Relaxed structures from a DFT study of these cases:
- the step along [1-210] (that of faces tilted towards (10-10)) on the (10-11) surface of Ru (P63/mmc); unreconstructed, terrace ending in a close pair of planes, one layer high, from the vicinal (30-32) surface with terraces 13.4 Å wide
- the (30-32) surface of Ru (P63/mmc); unreconstructed, terrace ending in a close pair of planes, vicinal to (10-11)

They can include metastable forms, forms that only their symmetry keeps from distorting, and reference structures, such as a clean host or a free molecule. Many lattices were held, and may come from another functional.

A slab (48 Ru atoms), relaxed in PBEsol:
48
Lattice="2.6867 0 0 0 13.531 0 0 0 29.5" pbc="T T F"
Ru 0.672 4.786 6.153
Ru 0.672 7.234 6.807
Ru 2.015 9.449 6.847
Ru 2.015 12.01 7.508
Ru 0.672 0.677 7.565
Ru 0.672 3.269 8.174
Ru 2.015 5.5 8.217
Ru 2.015 8.034 8.914
Ru 0.672 10.274 8.92
Ru 2.015 1.534 9.619
Ru 0.672 12.797 9.623
Ru 2.015 4.031 10.355
Ru 0.672 6.308 10.399
Ru 0.672 8.826 11.124
Ru 2.015 11.078 11.119
Ru 2.015 0.069 11.843
Ru 0.672 2.319 11.836
Ru 0.672 4.843 12.565
Ru 2.015 7.103 12.569
Ru 2.015 9.619 13.302
Ru 0.672 11.871 13.298
Ru 0.672 0.858 14.016
Ru 2.015 3.115 14.013
Ru 2.015 5.639 14.738
Ru 0.672 7.892 14.762
Ru 0.672 10.416 15.487
Ru 2.015 12.673 15.484
Ru 2.015 1.659 16.202
Ru 0.672 3.912 16.198
Ru 0.672 6.428 16.931
Ru 2.015 8.688 16.935
Ru 2.015 11.212 17.664
Ru 0.672 13.462 17.657
Ru 0.672 2.453 18.381
Ru 2.015 4.705 18.376
Ru 2.015 7.223 19.101
Ru 0.672 9.5 19.145
Ru 2.015 0.734 19.877
Ru 0.672 11.997 19.881
Ru 2.015 3.257 20.58
Ru 0.672 5.497 20.586
Ru 0.672 8.031 21.283
Ru 2.015 10.262 21.326
Ru 2.015 12.854 21.935
Ru 0.672 1.521 21.992
Ru 0.672 4.082 22.653
Ru 2.015 6.297 22.693
Ru 2.015 8.745 23.347

A slab (36 Ru atoms), relaxed in PBEsol:
36
Lattice="2.6867 0 0 0 13.531 0 0 0 25.1" pbc="T T F"
Ru 2.015 5.594 6.125
Ru 2.015 8.03 6.793
Ru 0.672 10.245 6.835
Ru 2.015 1.462 7.547
Ru 0.672 12.796 7.499
Ru 2.015 4.059 8.154
Ru 0.672 6.292 8.191
Ru 0.672 8.827 8.905
Ru 2.015 11.062 8.916
Ru 2.015 0.053 9.607
Ru 0.672 2.325 9.6
Ru 0.672 4.826 10.326
Ru 2.015 7.101 10.384
Ru 2.015 9.616 11.124
Ru 0.672 11.873 11.114
Ru 0.672 0.864 11.819
Ru 2.015 3.113 11.809
Ru 2.015 5.638 12.544
Ru 0.672 7.893 12.556
Ru 0.672 10.418 13.291
Ru 2.015 12.667 13.281
Ru 2.015 1.657 13.986
Ru 0.672 3.915 13.976
Ru 0.672 6.43 14.716
Ru 2.015 8.704 14.774
Ru 2.015 11.206 15.5
Ru 0.672 13.478 15.493
Ru 0.672 2.469 16.184
Ru 2.015 4.704 16.195
Ru 2.015 7.239 16.909
Ru 0.672 9.471 16.946
Ru 2.015 0.735 17.601
Ru 0.672 12.069 17.553
Ru 2.015 3.286 18.265
Ru 0.672 5.501 18.307
Ru 0.672 7.937 18.975

A slab (48 Ru atoms), relaxed in PBEsol:
48
Lattice="2.6867 0 0 0 13.531 0 0 0 28.8" pbc="T T F"
Ru 0 4.867 6.136
Ru 1.343 7.078 6.152
Ru 1.343 9.626 6.82
Ru 0 11.833 6.861
Ru 0 0.866 7.522
Ru 1.343 3.085 7.485
Ru 1.343 5.641 8.2
Ru 0 7.884 8.222
Ru 0 10.415 8.929
Ru 1.343 12.654 8.929
Ru 1.343 1.627 9.643
Ru 0 3.892 9.643
Ru 0 6.422 10.411
Ru 1.343 8.683 10.422
Ru 1.343 11.212 11.141
Ru 0 13.457 11.131
Ru 1.343 4.706 11.847
Ru 0 2.452 11.851
Ru 1.343 7.229 12.592
Ru 0 9.486 12.585
Ru 1.343 0.722 13.306
Ru 0 12.001 13.318
Ru 1.343 3.244 14.022
Ru 0 5.499 14.038
Ru 0 8.032 14.762
Ru 1.343 10.287 14.778
Ru 0 1.53 15.482
Ru 1.343 12.809 15.494
Ru 0 4.045 16.215
Ru 1.343 6.302 16.208
Ru 0 11.079 16.949
Ru 1.343 8.825 16.953
Ru 0 0.074 17.669
Ru 1.343 2.319 17.659
Ru 1.343 4.848 18.378
Ru 0 7.109 18.389
Ru 0 9.639 19.157
Ru 1.343 11.904 19.157
Ru 1.343 0.877 19.871
Ru 0 3.116 19.871
Ru 0 5.647 20.578
Ru 1.343 7.89 20.6
Ru 1.343 10.446 21.315
Ru 0 12.665 21.278
Ru 0 1.698 21.939
Ru 1.343 3.905 21.98
Ru 1.343 6.453 22.648
Ru 0 8.664 22.664

A slab (36 Ru atoms), relaxed in PBEsol:
36
Lattice="2.6867 0 0 0 13.531 0 0 0 24.4" pbc="T T F"
Ru 1.343 5.669 6.122
Ru 0 7.874 6.134
Ru 0 10.426 6.8
Ru 1.343 12.636 6.84
Ru 1.343 1.664 7.506
Ru 0 3.886 7.469
Ru 0 6.446 8.186
Ru 1.343 8.684 8.203
Ru 1.343 11.212 8.904
Ru 0 13.448 8.913
Ru 0 2.425 9.616
Ru 1.343 4.697 9.627
Ru 1.343 7.229 10.395
Ru 0 9.491 10.409
Ru 1.343 0.729 11.107
Ru 0 12.011 11.123
Ru 1.343 3.251 11.833
Ru 0 5.503 11.82
Ru 0 8.028 12.58
Ru 1.343 10.28 12.567
Ru 0 1.52 13.277
Ru 1.343 12.802 13.293
Ru 0 4.04 13.991
Ru 1.343 6.302 14.005
Ru 1.343 8.834 14.773
Ru 0 11.106 14.784
Ru 0 0.083 15.487
Ru 1.343 2.319 15.496
Ru 1.343 4.847 16.197
Ru 0 7.085 16.214
Ru 0 9.645 16.931
Ru 1.343 11.867 16.894
Ru 1.343 0.895 17.56
Ru 0 3.105 17.6
Ru 0 5.657 18.266
Ru 1.343 7.862 18.278
